Relaxed structures: amorphous Al78La22 oxynitride with 32% N

A learned potential made each cell by melting and quenching, and DFT then relaxed it at 0 K.

A cell of the glass, with its volume free (Al34La10N18O39), relaxed in r2SCAN+rVV10:
101
Lattice="10.6673 0 0 0 10.6673 0 0 0 10.6673" pbc="T T T"
N 0.858 4.664 0.228
La 2.184 2.385 0.484
O 10.549 9.084 0.533
N 3.366 8.948 0.769
O 4.024 1.106 0.87
Al 1.608 9.627 0.893
O 10.015 2.426 1.089
Al 9.984 4.227 1.214
O 8.065 8.067 1.18
Al 7.159 6.313 1.534
N 6.32 4.379 1.615
Al 4.613 5.328 1.607
O 8.893 0.063 1.823
Al 1.648 5.347 1.782
La 6.447 0.751 1.917
O 8.868 5.591 1.936
O 2.889 6.717 1.935
Al 9.311 9.061 1.942
O 3.172 4.223 1.954
O 0.53 6.866 2.089
Al 4.413 8.284 2.421
Al 9.593 1.483 2.564
N 5.552 6.739 2.581
O 1.179 9.491 2.587
O 0.37 4.44 2.803
O 5.433 9.652 2.945
Al 1.856 7.836 2.989
Al 6.744 3.599 3.32
Al 9.949 6.319 3.262
O 0.511 1.531 3.427
N 8.176 2.318 3.419
O 9.363 8.095 3.45
La 2.843 2.641 3.706
O 5.265 2.588 3.797
N 3.347 8.612 3.971
Al 5.779 6.364 4.425
Al 4.636 9.859 4.543
O 1.268 7.31 4.57
O 9.097 10.445 4.558
N 6.718 4.703 4.827
La 0.835 10.19 4.77
O 6.351 0.412 4.912
Al 7.986 1.113 4.897
O 3.667 0.69 5.025
La 10.446 3.436 4.985
N 9.69 5.703 5.011
Al 8.688 8.738 5.015
Al 5.159 1.633 5.335
N 7.179 7.434 5.296
N 2.173 3.814 5.408
O 4.209 6.367 5.409
Al 2.85 7.689 5.496
Al 7.994 5.802 5.647
Al 0.191 6.719 6.016
O 10.173 8.384 6.041
Al 3.072 5.178 6.139
O 5.079 9.209 6.185
N 8.277 2.188 6.364
Al 6.912 3.463 6.379
O 0.405 1.253 6.47
Al 6.649 8.526 6.654
O 2.604 9.061 6.832
O 8.147 9.434 6.801
N 5.448 2.43 6.926
N 1.865 6.517 6.862
O 7.566 4.92 7.271
Al 9.72 1.914 7.443
O 10.221 3.661 7.673
O 3.804 4.732 7.682
Al 9.458 8.437 7.733
La 2.061 0.589 7.933
Al 4.438 9.036 7.875
N 9.765 6.539 8
Al 1.839 7.904 8.147
Al 4.458 3.182 8.246
Al 9.009 4.846 8.328
N 6.172 8.421 8.397
O 0.438 9.185 8.396
La 6.939 0.414 8.614
La 1.49 4.794 8.621
La 5.535 6.104 8.663
O 3.577 7.786 8.784
O 4.164 10.534 8.805
O 2.87 2.605 8.93
N 9.578 1.064 9.056
O 5.632 3.748 9.418
O 8.738 9.006 9.357
Al 10.244 10.127 9.737
O 1.524 7.114 9.785
N 8.701 4.175 10.081
Al 7.116 8.46 10.191
O 1.342 0.242 10.339
Al 9.04 2.314 10.263
O 6.996 6.591 10.395
La 9.903 6.858 10.486
O 7.334 1.966 10.607
Al 6.878 3.716 10.646
O 4.205 5.922 10.617
Al 3.134 7.319 10.57
Al 4.407 10.278 10.616
N 6.217 10.008 10.654

A cell of the glass, with its volume free (Al35La10N19O39), relaxed in r2SCAN+rVV10:
103
Lattice="11.022 0 0 0 11.022 0 0 0 11.022" pbc="T T T"
Al 9.832 1.363 0.022
O 8.171 0.684 0.069
O 4.673 7.858 0.189
O 9.38 6.114 0.282
Al 7.412 2.223 0.699
O 8.989 3.045 0.724
La 6.967 9.74 0.684
La 4.253 1.366 0.849
N 0.489 1.839 0.86
La 2.238 4.624 0.981
Al 0.979 11.007 1.065
O 1.425 6.951 1.167
N 2.69 10.278 1.227
Al 9.37 4.702 1.316
O 5.569 5.055 1.426
O 7.018 7.376 1.37
Al 5.082 6.902 1.773
O 10.899 4.338 2.149
N 6.526 2.185 2.279
N 3.564 3.042 2.296
Al 10.996 2.56 2.488
Al 2.412 7.412 2.498
O 3.963 8.247 2.547
O 5.231 10.732 2.511
Al 5.349 3.632 2.575
O 8.26 5.119 2.608
O 3.402 5.926 2.633
O 0.273 10.509 2.621
O 7.973 10.587 2.723
Al 3.676 9.938 2.811
Al 7.481 6.633 2.963
Al 6.571 0.621 3.304
Al 9.614 10.907 3.325
O 5.783 6.712 3.495
N 9.849 1.671 3.687
O 1.119 2.75 3.865
Al 2.857 2.941 3.971
O 1.445 7.824 3.957
La 7.985 3.213 4.219
Al 4.395 5.614 4.174
O 8.145 7.647 4.208
Al 0.914 9.869 4.192
N 5.554 4.157 4.311
La 0.303 5.49 4.498
O 10.155 9.67 4.53
N 2.895 9.888 4.492
O 2.885 4.513 4.808
N 6.671 1.179 5.017
Al 0.115 1.807 5.096
O 3.345 1.736 5.167
O 9.377 4.765 5.162
Al 2.779 8.176 5.237
O 0.957 0.274 5.389
Al 9.125 8.568 5.371
N 3.92 6.803 5.578
Al 2.718 0.212 5.759
La 6.278 7.622 5.853
La 5.184 2.793 6.155
Al 2.838 5.447 6.317
O 7.941 9.604 6.253
Al 7.463 0.335 6.4
N 9.925 7.304 6.364
O 0.098 2.756 6.532
Al 9.091 5.704 6.609
N 1.107 5.638 6.732
O 1.847 8.319 6.729
O 8.968 1.158 6.919
O 7.347 5.871 6.974
Al 0.41 7.366 7.362
O 3.792 4.683 7.549
N 3.165 10.709 7.505
Al 9.807 2.556 7.685
O 6.821 3.282 7.896
O 5.448 8.482 7.861
N 6.502 0.414 8.003
N 9.458 4.449 8.038
Al 1.984 9.401 8.114
Al 0.292 4.882 8.227
Al 5.297 10.13 8.331
Al 7.59 4.779 8.425
O 0.22 9.157 8.391
O 4.266 2.253 8.535
La 9.339 10.49 8.671
Al 6.153 1.999 8.907
Al 3.273 3.731 8.925
Al 3.494 0.703 8.953
O 0.331 6.513 9.001
La 4.423 6.756 9.065
O 1.42 3.746 9.207
N 10.289 1.692 9.273
O 2.593 8.596 9.581
N 6.75 5.675 9.831
Al 0.862 2.193 9.976
N 4.648 10.592 10.017
O 2.363 1.355 10.055
N 3.862 4.699 10.314
O 8.341 8.483 10.278
N 6.099 2.678 10.584
La 10.987 7.965 10.688
Al 5.656 4.469 10.761
Al 7.829 6.819 10.797
Al 3.572 9.313 10.885
O 10.664 10.486 10.983

A cell of the glass, with its volume free (Al35La9N18O39), relaxed in r2SCAN+rVV10:
101
Lattice="10.893 0 0 0 10.893 0 0 0 10.893" pbc="T T T"
Al 10.615 8.409 0.112
N 9.017 9.283 0.209
O 4.661 8.416 0.296
O 4.86 1.263 0.378
Al 5.631 2.823 0.502
Al 8.419 6.298 0.465
O 4.354 4.053 0.553
Al 0.638 1.311 0.687
N 9.065 4.516 0.686
O 2.513 10.29 0.658
Al 10.823 5.17 0.835
La 8.285 0.959 0.918
La 4.963 6.331 0.972
N 2.266 2.15 1.088
Al 3.542 0.727 1.379
Al 3.506 9.003 1.472
O 0.463 8.427 1.696
O 7.635 7.189 1.789
Al 8.163 8.907 1.776
O 6.672 3.111 1.894
O 7.054 10.258 1.974
N 10.734 0.528 2.171
Al 8.315 3.781 2.164
O 2.992 7.494 2.25
O 0.458 5.783 2.407
N 4.175 10.277 2.634
Al 2.323 2.882 2.761
Al 10.837 9.727 2.806
Al 1.342 7.439 2.993
O 8.798 2.36 3.067
O 9.198 9.124 3.225
Al 5.9 9.985 3.223
O 0.612 3.102 3.255
O 8.158 5.037 3.327
O 5.626 5.797 3.448
Al 10.374 1.728 3.553
Al 7.169 6.659 3.562
N 3.693 2.061 3.685
O 2.641 4.358 3.837
Al 0.927 4.933 3.909
O 6.584 8.478 3.864
O 1.097 9.101 3.973
Al 3.924 0.352 4.169
La 6.2 3.195 4.322
O 5.707 0.317 4.581
N 1.524 6.654 4.683
Al 8.232 8.794 4.727
Al 9.002 5.225 4.874
N 8.358 6.955 5.04
Al 3.219 3.15 5.095
La 3.986 6.347 5.149
O 2.745 10.634 5.282
N 10.566 1.273 5.427
N 10.67 4.619 5.413
Al 1.945 8.948 5.547
O 7.939 4.067 5.699
O 4.559 3.999 5.833
N 8.118 10.241 5.79
Al 1.387 0.643 5.935
Al 6.55 0.189 6.202
N 2.028 2.393 6.244
Al 0.167 2.957 6.183
Al 0.736 6.083 6.227
O 3.189 8.108 6.46
Al 9.43 0.191 6.699
O 0.831 9.937 6.711
N 6.618 1.921 7.093
Al 8.115 3.091 7.105
O 2.089 5.178 7.133
O 5.686 6.459 7.08
O 5.436 10.313 7.276
La 8.222 6.732 7.477
N 10.791 7.104 7.464
Al 2.123 3.48 7.745
N 9.155 1.672 7.913
Al 0.083 8.842 7.963
O 0.383 3.195 8.055
O 9.525 9.84 8.165
O 8.255 4.406 8.317
La 5.206 4.651 8.341
La 4.87 8.371 8.395
La 4.56 1.035 8.734
Al 7.471 1.494 8.744
O 7.285 8.217 8.846
O 3.277 10.174 8.868
N 3.304 3.162 9.027
Al 10.587 1.918 9.085
La 1.673 6.409 9.186
Al 8.262 9.519 9.429
O 3.98 6.256 9.486
N 0.891 8.691 9.634
O 7.289 0.058 9.656
O 0.934 0.757 9.782
Al 1.902 10.157 9.882
N 6.855 2.733 10.012
Al 7.97 4.165 10.051
O 7.065 5.719 10.359
O 10.112 2.136 10.773
Al 2.784 3.49 10.754
O 1.388 4.662 10.868
O 10.139 6.668 10.861

A cell of the glass, with its volume free (Al34La10N18O39), relaxed in r2SCAN+rVV10:
101
Lattice="10.8445 0 0 0 10.8445 0 0 0 10.8445" pbc="T T T"
Al 2.351 8.463 0.163
O 4.1 8.107 0.347
La 1.205 3.455 0.364
Al 6.73 5.163 0.372
N 4.857 5.254 0.395
O 2.728 1.352 0.46
N 10.188 5.053 0.474
O 8.118 8.195 0.674
La 4.727 2.566 0.872
Al 0.389 6.464 0.966
O 1.987 5.705 1.183
O 10.488 10.658 1.266
La 7.001 10.019 1.62
N 8.602 2.828 1.713
Al 9.895 1.47 1.792
Al 3.636 5.601 1.763
Al 9.167 4.554 2.047
N 7.624 5.661 1.982
N 2.167 8.734 1.975
Al 8.563 7.318 2.126
Al 3.97 8.351 2.159
La 1.782 0.208 2.297
N 5.978 1.366 2.474
O 0.504 2.264 2.519
N 10.403 7.149 2.485
O 3.753 4.02 2.634
O 4.732 9.762 2.866
Al 7.581 1.989 2.985
O 8.866 0.643 3.112
N 4.208 6.806 3.143
Al 0.983 8.057 3.141
O 8.042 8.589 3.348
O 3.324 1.455 3.532
Al 4.811 0.525 3.567
La 5.998 5.16 3.697
N 9.921 4.516 3.764
Al 0.253 3.148 4.09
Al 3.324 3.139 4.147
O 1.522 6.775 4.327
O 0.477 9.348 4.301
Al 10.615 6.086 4.358
Al 9.464 9.005 4.39
Al 3.255 6.958 4.744
N 7.56 2.226 4.801
O 1.795 3.671 4.817
Al 8.977 0.987 4.906
O 9.609 7.387 5.052
N 4.695 3.36 5.29
O 5.121 0.339 5.374
N 10.406 2.042 5.368
Al 5.948 2.077 5.65
N 8.821 10.172 5.662
O 6.759 5.334 5.806
N 3.185 8.45 5.971
Al 1.34 9.261 6.012
O 4.026 5.927 6.083
La 6.747 9.107 6.059
La 8.691 3.909 6.179
O 10.626 5.603 6.266
Al 3.695 10.29 6.339
N 2.012 0.112 6.39
Al 0.618 1.249 6.614
Al 5.354 4.511 6.598
Al 9.842 7.185 6.833
O 6.493 2.942 7.088
La 1.602 4.538 7.244
O 8.169 7.807 7.164
N 0.103 8.674 7.232
Al 3.788 7.203 7.345
Al 9.339 10.058 7.521
O 10.099 0.813 7.778
O 1.184 2.346 7.922
O 4.471 10.327 7.91
O 7.504 10.279 8.019
O 5.108 7.839 8.31
O 5.277 4.57 8.411
O 2.948 6.196 8.549
O 10.361 4.127 8.559
O 9.918 6.762 8.73
Al 10.134 2.337 8.777
La 2.982 1.101 8.941
O 8.284 2.745 8.911
Al 6.457 3.135 8.854
Al 0.047 8.225 9.031
O 5.511 1.638 9.308
Al 6.681 0.26 9.379
La 7.444 7.9 9.369
Al 4.427 9.12 9.405
O 9.741 9.533 9.38
O 2.955 3.663 9.62
Al 4.011 5.106 9.571
Al 9.502 5.284 9.639
O 2.683 9.578 9.678
O 7.746 5.616 9.806
O 5.841 9.777 10.205
Al 9.69 0.032 10.532
N 10.285 1.861 10.544
O 0.856 7.676 10.507
N 7.913 0.548 10.729
O 6.743 3.417 10.699
Al 8.29 2.375 10.758

A cell of the glass, with its volume free (Al35La10N19O39), relaxed in r2SCAN+rVV10:
103
Lattice="11.0442 0 0 0 11.0442 0 0 0 11.0442" pbc="T T T"
Al 10.782 3.069 0.151
Al 6.489 6.324 0.199
O 8.232 6.47 0.433
Al 1.19 7.742 0.485
N 10.408 7.732 0.481
O 6.149 2.838 0.637
Al 5.822 1.077 0.7
La 2.084 0.373 0.933
O 2.349 6.501 0.907
N 10.524 4.652 0.96
Al 7.866 2.469 1.147
O 3.54 3.875 1.106
O 0.657 2.15 1.351
O 4.4 0.56 1.474
Al 8.129 10.329 1.458
Al 5.201 4.085 1.567
O 1.684 8.99 1.642
La 4.156 7.766 1.68
N 7.306 0.82 1.783
N 5.745 5.832 1.787
Al 9.095 7.439 1.801
O 8.154 3.517 2.466
Al 9.653 4.422 2.579
La 1.745 4.745 2.586
N 8.693 9.073 2.638
O 9.336 6.151 2.968
Al 4.689 11.019 3.08
Al 0.621 1.884 3.185
Al 1.529 9.599 3.314
O 5.763 9.587 3.269
O 3.13 10.314 3.277
N 0.314 0.013 3.4
O 5.141 3.809 3.388
O 2.405 2.113 3.466
Al 5.689 5.605 3.642
N 10.76 3.432 3.751
N 4.446 6.971 3.996
Al 7.44 9.357 3.984
O 1.158 6.325 4.13
Al 9.861 10.221 4.071
O 4.959 1.27 4.187
Al 3.883 2.822 4.232
La 7.29 2.128 4.317
O 8.218 10.867 4.552
Al 5.231 8.447 4.668
O 2.864 4.342 4.864
O 6.893 5.388 4.891
O 1.737 8.892 4.901
La 10.128 6.53 5.12
N 6.926 8.3 5.359
N 10.074 9.087 5.489
La 2.694 0.238 5.6
Al 10.602 3.108 5.599
La 2.793 6.618 5.711
O 9.022 2.361 5.843
O 4.334 9.415 5.768
O 3.838 2.486 6.072
Al 6.896 6.602 6.177
N 1.03 2.149 6.305
Al 2.328 3.439 6.321
Al 0.654 8.993 6.289
O 6.656 1.819 6.649
N 10.447 4.542 6.743
O 8.492 6.647 6.99
O 0.726 7.347 7.011
La 8.432 9.648 7.046
Al 5.042 1.926 7.254
Al 8.195 2.257 7.407
Al 4.796 9.682 7.401
N 1.487 10.075 7.496
N 5.722 6.21 7.558
N 4.305 0.332 7.743
O 2.151 4.553 7.727
Al 9.102 5.218 7.786
O 7.833 3.976 8.115
O 3.843 8.339 8.221
N 9.028 0.911 8.332
La 0.485 1.007 8.316
Al 0.428 4.449 8.271
O 6.277 9.165 8.306
O 5.049 3.252 8.408
Al 6.151 4.646 8.45
Al -0.001 7.369 8.613
O 9.868 8.67 8.744
Al 5.355 7.484 8.809
Al 2.345 9.126 8.822
N 10.346 5.747 9.137
Al 4.023 0.372 9.517
O 0.543 3.197 9.59
O 1.341 7.943 9.704
La 3.343 3.955 9.921
Al 9.101 0.59 10.098
O 3.054 1.695 10.106
O 5.793 5.156 10.108
Al 6.515 9.542 10.087
O 2.979 10.118 10.129
O 5.671 0.103 10.266
Al 9.911 9.179 10.427
O 10.71 10.815 10.494
N 5.75 7.936 10.612
N 8.222 10.016 10.708
Al 9.894 5.966 10.911
O 9.169 2.157 11.024

A cell of the glass, with its volume free (Al34La10N18O39), relaxed in r2SCAN+rVV10:
101
Lattice="10.7999 0 0 0 10.7999 0 0 0 10.7999" pbc="T T T"
O 9.783 5.022 0.103
O 2.165 6.147 0.078
La 8.304 10.538 0.109
O 4.702 2.509 0.176
Al 8.736 3.572 0.18
Al 3.193 4.596 0.225
O 8.313 7.666 0.214
Al 9.81 6.773 0.386
O 4.182 9.808 0.534
Al 4.809 0.718 0.823
O 2.901 0.997 0.907
Al 1.805 2.48 0.895
O 4.84 5.041 1.008
O 1.784 9.085 1.006
Al 5.28 6.798 1.229
Al 0.852 10.713 1.496
O 8.125 3.008 1.743
O 2.524 3.835 1.82
Al 7.892 7.827 1.944
Al 3.357 9.077 1.943
O 0.747 1.639 2.102
O 7.27 9.475 2.164
N 9.709 7.22 2.316
N 3.947 7.443 2.318
O 10.246 10.091 2.277
O 5.318 0.84 2.529
La 5.833 3.34 2.486
La 1.427 6.047 2.547
N 6.623 6.642 2.575
O 2.925 10.188 3.234
O 10.348 4.228 3.428
Al 10.334 8.65 3.395
Al 6.301 10.362 3.362
La 9.391 1.902 3.509
Al 5.225 7.267 3.651
La 8.473 5.463 3.831
La 2.532 1.787 3.864
O 7.435 3.396 4.22
N 1.122 8.013 4.255
O 5.564 8.96 4.386
O 7.228 0.535 4.474
O 4.407 3.494 4.455
N 1.898 5.283 4.607
Al 2.129 9.487 4.66
O 0.976 0.01 4.815
O 9.431 9.173 4.819
Al 0.347 4.37 5.013
N 4.644 6.46 5.229
Al 3.523 4.871 5.274
N 0.42 2.659 5.518
Al 1.136 6.713 5.603
O 7.657 6.484 5.764
Al 4.614 8.325 5.913
Al 10.527 10.159 5.851
La 6.418 2.282 5.985
O 3.023 1.498 6.128
N 10.417 5.701 6.106
O 9.381 0.614 6.286
N 3.193 9.413 6.257
La 7.517 9.581 6.353
Al 6.053 6.374 6.476
Al 9.874 2.224 6.795
Al 1.782 2.568 6.795
O 5.555 0.163 6.947
Al 9.031 6.569 6.87
N 2.813 4.134 6.994
Al 3.786 0.263 7.071
N 8.345 3.108 7.211
O 1.86 6.992 7.215
N 5.789 7.993 7.241
O 5.951 4.798 7.336
O 0.597 9.511 7.324
O 9.216 8.211 7.353
Al 2.118 8.676 7.565
Al 4.347 4.193 7.912
O 0.453 2.144 8.039
Al 7.6 4.361 8.221
O 4.96 2.608 8.43
O 8.173 6.061 8.42
Al 10.205 8.927 8.589
La 1.038 5.153 8.689
N 3.304 0.478 8.858
O 9.718 10.559 9.028
O 7.523 9.134 9.112
La 5.259 9.381 9.152
O 2.573 8.77 9.314
Al 10.653 1.197 9.418
O 4.139 4.947 9.446
Al 3.504 2.152 9.54
Al 7.45 7.409 9.472
Al 6.116 2.302 9.827
N 10.797 7.596 9.801
N 7.076 3.91 9.962
N 2.128 3.287 10.064
Al 5.716 5.2 10.206
N 5.866 7.005 10.29
Al 2.586 10.421 10.297
N 6.282 0.602 10.417
O 9.529 2.106 10.389
O 0.891 0.295 10.536
Al 1.651 7.803 10.479
